Relaxed structures: Pnma CaZrO3(001) on Fm-3m PbTe(110)

2 cells of CaZrO3(001) on 3 of PbTe(110), with [010] along [1-1-2]; the film is strained by −0.4% and −2.2% in the plane and +1.2% along its normal. The learned potential PET-MAD placed the film on the substrate, for up to three pairs of terminations. DFT then relaxed up to 6 Å on each side of the interface, with the rest of the substrate held and the rest of the film rigid, and the same atoms of each slab alone.

The interface (28 Ca, 84 O, 30 Pb, 30 Te and 28 Zr atoms), relaxed in r2SCAN+rVV10:
200
Lattice="4.6017 6.5078 0 -9.2034 6.5078 0 0 0 56" pbc="T T F"
Te -6.905 6.439 7.199
Te -2.303 6.439 7.199
Te 2.298 6.439 7.199
Pb -2.302 3.416 7.376
Pb 2.299 3.416 7.376
Pb -2.302 9.924 7.376
Pb -4.602 6.506 9.306
Pb 0 6.506 9.306
Pb 4.601 6.506 9.306
Te -0.003 3.228 9.429
Te -4.604 9.736 9.429
Te -0.003 9.736 9.429
Pb -2.301 3.254 11.84
Pb 2.301 3.254 11.84
Te -6.902 6.508 11.84
Te -2.301 6.508 11.84
Te 2.301 6.508 11.84
Pb -2.301 9.762 11.84
Pb 0 0 14.141
Te -4.602 3.254 14.141
Te 0 3.254 14.141
Pb -4.602 6.508 14.141
Pb 0 6.508 14.141
Te -4.602 9.762 14.141
Pb -2.301 3.254 16.442
Pb 2.301 3.254 16.442
Te -6.902 6.508 16.442
Te -2.301 6.508 16.442
Te 2.301 6.508 16.442
Pb -2.301 9.762 16.442
Pb 0 0 18.743
Te -4.602 3.254 18.743
Te 0 3.254 18.743
Pb -4.602 6.508 18.743
Pb 0 6.508 18.743
Te -4.602 9.762 18.743
Pb -2.301 3.254 21.044
Pb 2.301 3.254 21.044
Te -6.902 6.508 21.044
Te -2.301 6.508 21.044
Te 2.301 6.508 21.044
Pb -2.301 9.762 21.044
Pb 0 0 23.344
Te -4.602 3.254 23.344
Te 0 3.254 23.344
Pb -4.602 6.508 23.344
Pb 0 6.508 23.344
Te -4.602 9.762 23.344
Pb -2.299 3.148 25.66
Te -2.36 6.425 25.695
Te 2.284 6.432 25.677
Pb -2.324 9.745 25.704
Te -6.919 6.493 25.805
Pb -6.854 9.782 25.878
Te 0.041 9.716 27.666
Pb -4.575 6.509 27.763
Pb -0.237 6.8 27.882
Pb -0.11 0.385 28.04
Te -0.174 3.374 27.989
Te -4.355 9.523 28.036
O -1.266 7.442 30.082
O -8.049 7.546 30.165
O -3.33 4.54 30.349
O 2.8 7.323 30.329
O -5.778 10.937 30.342
O -1.684 10.466 30.549
Ca 0.917 8.736 30.729
Ca -3.65 11.777 30.827
Ca -6.046 8.727 30.945
Zr -2.548 8.655 31.025
Zr -0.295 2.088 31.082
Ca -1.364 5.321 31.05
Zr -4.885 5.349 31.178
Zr 2.073 5.497 31.17
O -4.159 7.313 31.228
O 0.614 3.98 31.39
O -1.976 2.897 32.194
O -6.621 6.135 32.23
O 0.693 6.843 32.153
O -3.863 9.976 32.218
O -1.717 8.409 32.812
O 0.2 1.354 32.85
O 2.906 5.301 32.949
O -4.44 4.641 32.968
O -6.405 8.93 33.23
O -1.787 5.645 33.264
Ca -1.865 10.493 33.837
Ca 0.93 3.721 33.932
Zr -2.721 3.878 33.875
Ca -3.659 7.009 33.946
Zr -7.299 7.118 33.87
Zr -0.405 7.124 33.864
Ca 2.82 7.37 33.895
Zr -5.029 10.385 33.864
O 0.89 8.64 34.474
O -3.697 11.889 34.477
O -1.094 3.269 35.004
O 0.66 5.776 35.01
O -5.672 6.597 35.033
O -3.916 9.055 35.008
O -3.38 4.9 35.586
O -1.607 7.412 35.584
O -7.981 8.154 35.586
O -6.209 10.666 35.584
O 3.223 7 36.097
O -1.378 10.254 36.097
Ca -1.366 5.361 36.641
Ca -5.968 8.614 36.641
Zr -0.425 2.258 36.705
Zr -5.026 5.512 36.705
Zr 1.876 5.511 36.704
Zr -2.726 8.765 36.704
Ca 0.517 8.918 36.767
Ca -4.084 12.172 36.767
O 0.531 4.021 37.31
O -4.071 7.275 37.31
O -2.073 2.867 37.822
O -6.674 6.121 37.822
O 0.752 6.863 37.821
O -3.85 10.117 37.821
O 0.229 1.24 38.407
O -4.373 4.494 38.407
O 3.054 5.236 38.407
O -1.548 8.49 38.407
O -1.771 5.648 38.919
O -6.373 8.902 38.919
Zr -2.725 3.884 39.525
Zr -7.327 7.138 39.525
Zr -0.425 7.138 39.524
Ca 2.819 7.289 39.462
Zr -5.027 10.392 39.524
Ca -1.783 10.543 39.462
Ca 0.935 3.733 39.587
Ca -3.666 6.987 39.587
O 0.92 8.628 40.13
O -3.681 11.882 40.13
O -1.078 3.275 40.644
O 0.697 5.787 40.643
O -5.68 6.529 40.644
O -3.905 9.041 40.643
O -3.38 4.9 41.226
O -1.607 7.412 41.224
O -7.981 8.154 41.226
O -6.209 10.666 41.224
O 3.223 7 41.737
O -1.378 10.254 41.737
Zr -0.425 2.258 42.344
Ca -1.366 5.361 42.281
Zr -5.026 5.512 42.344
Zr 1.876 5.511 42.344
Ca -5.968 8.614 42.281
Zr -2.726 8.765 42.344
Ca 0.517 8.918 42.407
Ca -4.084 12.172 42.407
O 0.531 4.021 42.95
O -4.071 7.275 42.95
O -2.073 2.867 43.462
O -6.674 6.121 43.462
O 0.752 6.863 43.46
O -3.85 10.117 43.46
O 0.23 1.204 44.021
O -4.372 4.458 44.021
O 3.087 5.245 44.02
O -1.515 8.499 44.02
O -1.76 5.641 44.568
O -6.362 8.895 44.568
Ca 2.792 7.303 45.056
Ca -1.81 10.557 45.056
Ca 0.955 3.723 45.186
Zr -2.755 3.906 45.191
Ca -3.647 6.976 45.186
Zr -7.357 7.16 45.191
Zr -0.455 7.16 45.19
Zr -5.057 10.414 45.19
O 0.947 8.608 45.804
O -3.655 11.862 45.804
O -1.044 3.123 46.157
O 0.852 5.807 46.156
O -5.646 6.377 46.157
O -3.75 9.061 46.156
O 1.135 1.617 46.834
O 2.997 4.254 46.831
O -3.466 4.871 46.834
O -1.605 7.508 46.831
Zr -0.579 2.458 47.96
Zr 1.636 5.592 47.959
Zr -5.181 5.712 47.96
O 3.247 6.983 47.984
Zr -2.966 8.846 47.959
O -1.354 10.236 47.984
Ca 0.57 8.878 48.051
Ca -4.032 12.132 48.051
Ca -1.777 5.656 48.272
Ca -6.379 8.91 48.272
O 0.918 3.748 48.629
O -3.684 7.002 48.629
O -2.086 3.355 48.8
O -6.688 6.609 48.8
O 0.288 6.713 48.798
O -4.314 9.967 48.798

The strained slab of Pnma CaZrO3(001) alone (28 Ca, 84 O and 28 Zr atoms), relaxed in r2SCAN+rVV10:
140
Lattice="4.6017 6.5078 0 -9.2034 6.5078 0 0 0 32" pbc="T T F"
O -3.368 4.405 6.721
O -1.137 7.56 6.721
O -7.969 7.659 6.722
O -5.739 10.816 6.719
O 2.83 7.271 6.891
O -1.772 10.524 6.892
Ca 0.928 8.615 7.253
Ca -3.674 11.868 7.255
O 0.507 4.032 7.522
Ca -1.418 5.393 7.474
O -4.095 7.285 7.519
Ca -6.018 8.649 7.474
Zr -0.27 2.052 7.557
Zr -4.872 5.306 7.556
Zr 2.114 5.425 7.556
Zr -2.487 8.678 7.556
O -1.973 2.886 8.696
O -6.575 6.138 8.697
O 0.76 6.752 8.696
O -3.845 10.004 8.694
O 0.196 1.371 9.357
O -4.404 4.626 9.357
O 2.912 5.211 9.356
O -1.69 8.466 9.357
O -1.798 5.662 9.718
O -6.401 8.916 9.718
Zr -2.699 3.857 10.335
Zr -7.302 7.111 10.335
Zr -0.397 7.114 10.336
Ca 2.791 7.297 10.327
Zr -4.999 10.367 10.336
Ca -1.809 10.553 10.327
Ca 0.963 3.71 10.478
Ca -3.637 6.962 10.481
O 0.902 8.633 10.951
O -3.7 11.886 10.951
O -1.078 3.304 11.498
O 0.666 5.77 11.497
O -5.68 6.556 11.498
O -3.937 9.023 11.498
O -3.38 4.894 12.063
O -1.607 7.406 12.06
O -7.981 8.147 12.063
O -6.209 10.66 12.06
O 3.223 6.993 12.574
O -1.378 10.247 12.574
Ca -1.366 5.354 13.117
Ca -5.968 8.608 13.117
Zr -0.425 2.251 13.181
Zr -5.026 5.505 13.181
Zr 1.876 5.505 13.181
Zr -2.726 8.758 13.181
Ca 0.517 8.911 13.243
Ca -4.085 12.165 13.243
O 0.531 4.014 13.786
O -4.071 7.268 13.786
O -2.073 2.861 14.299
O -6.674 6.115 14.299
O 0.752 6.856 14.297
O -3.85 10.11 14.297
O 0.229 1.234 14.883
O -4.373 4.488 14.883
O 3.054 5.229 14.883
O -1.548 8.483 14.883
O -1.771 5.641 15.395
O -6.373 8.895 15.395
Ca 2.818 7.282 15.938
Ca -1.783 10.536 15.938
Zr -2.725 3.877 16.001
Zr -7.327 7.131 16.001
Zr -0.425 7.131 16.001
Zr -5.027 10.385 16.001
Ca 0.935 3.726 16.063
Ca -3.666 6.98 16.063
O 0.92 8.621 16.607
O -3.681 11.875 16.607
O -1.078 3.268 17.12
O 0.697 5.781 17.12
O -5.68 6.522 17.12
O -3.905 9.034 17.12
O -3.38 4.894 17.703
O -1.607 7.406 17.7
O -7.981 8.147 17.703
O -6.209 10.66 17.7
O 3.223 6.993 18.214
O -1.378 10.247 18.214
Zr -0.425 2.251 18.821
Ca -1.366 5.354 18.757
Zr -5.026 5.505 18.821
Zr 1.876 5.505 18.82
Ca -5.968 8.608 18.757
Zr -2.726 8.758 18.82
Ca 0.517 8.911 18.883
Ca -4.085 12.165 18.883
O 0.531 4.014 19.426
O -4.071 7.268 19.426
O -2.073 2.861 19.938
O -6.674 6.115 19.938
O 0.752 6.856 19.937
O -3.85 10.11 19.937
O 0.23 1.197 20.498
O -4.372 4.451 20.498
O 3.087 5.239 20.497
O -1.515 8.493 20.497
O -1.76 5.635 21.045
O -6.362 8.888 21.045
Ca 2.791 7.296 21.533
Ca -1.81 10.55 21.533
Ca 0.955 3.716 21.663
Zr -2.756 3.9 21.668
Ca -3.647 6.97 21.663
Zr -7.357 7.154 21.668
Zr -0.455 7.154 21.667
Zr -5.057 10.407 21.667
O 0.947 8.601 22.28
O -3.655 11.855 22.28
O -1.044 3.117 22.633
O 0.852 5.8 22.633
O -5.646 6.371 22.633
O -3.75 9.054 22.633
O 1.135 1.611 23.31
O 2.997 4.247 23.307
O -3.466 4.865 23.31
O -1.605 7.501 23.307
Zr -0.579 2.451 24.437
Zr 1.636 5.585 24.436
Zr -5.181 5.705 24.437
Zr -2.966 8.839 24.436
O 3.247 6.976 24.461
Ca 0.57 8.871 24.527
O -1.354 10.23 24.461
Ca -4.032 12.125 24.527
Ca -1.777 5.649 24.748
Ca -6.379 8.903 24.748
O 0.918 3.742 25.105
O -3.684 6.996 25.105
O -2.086 3.349 25.277
O -6.688 6.603 25.277
O 0.288 6.707 25.275
O -4.314 9.961 25.275
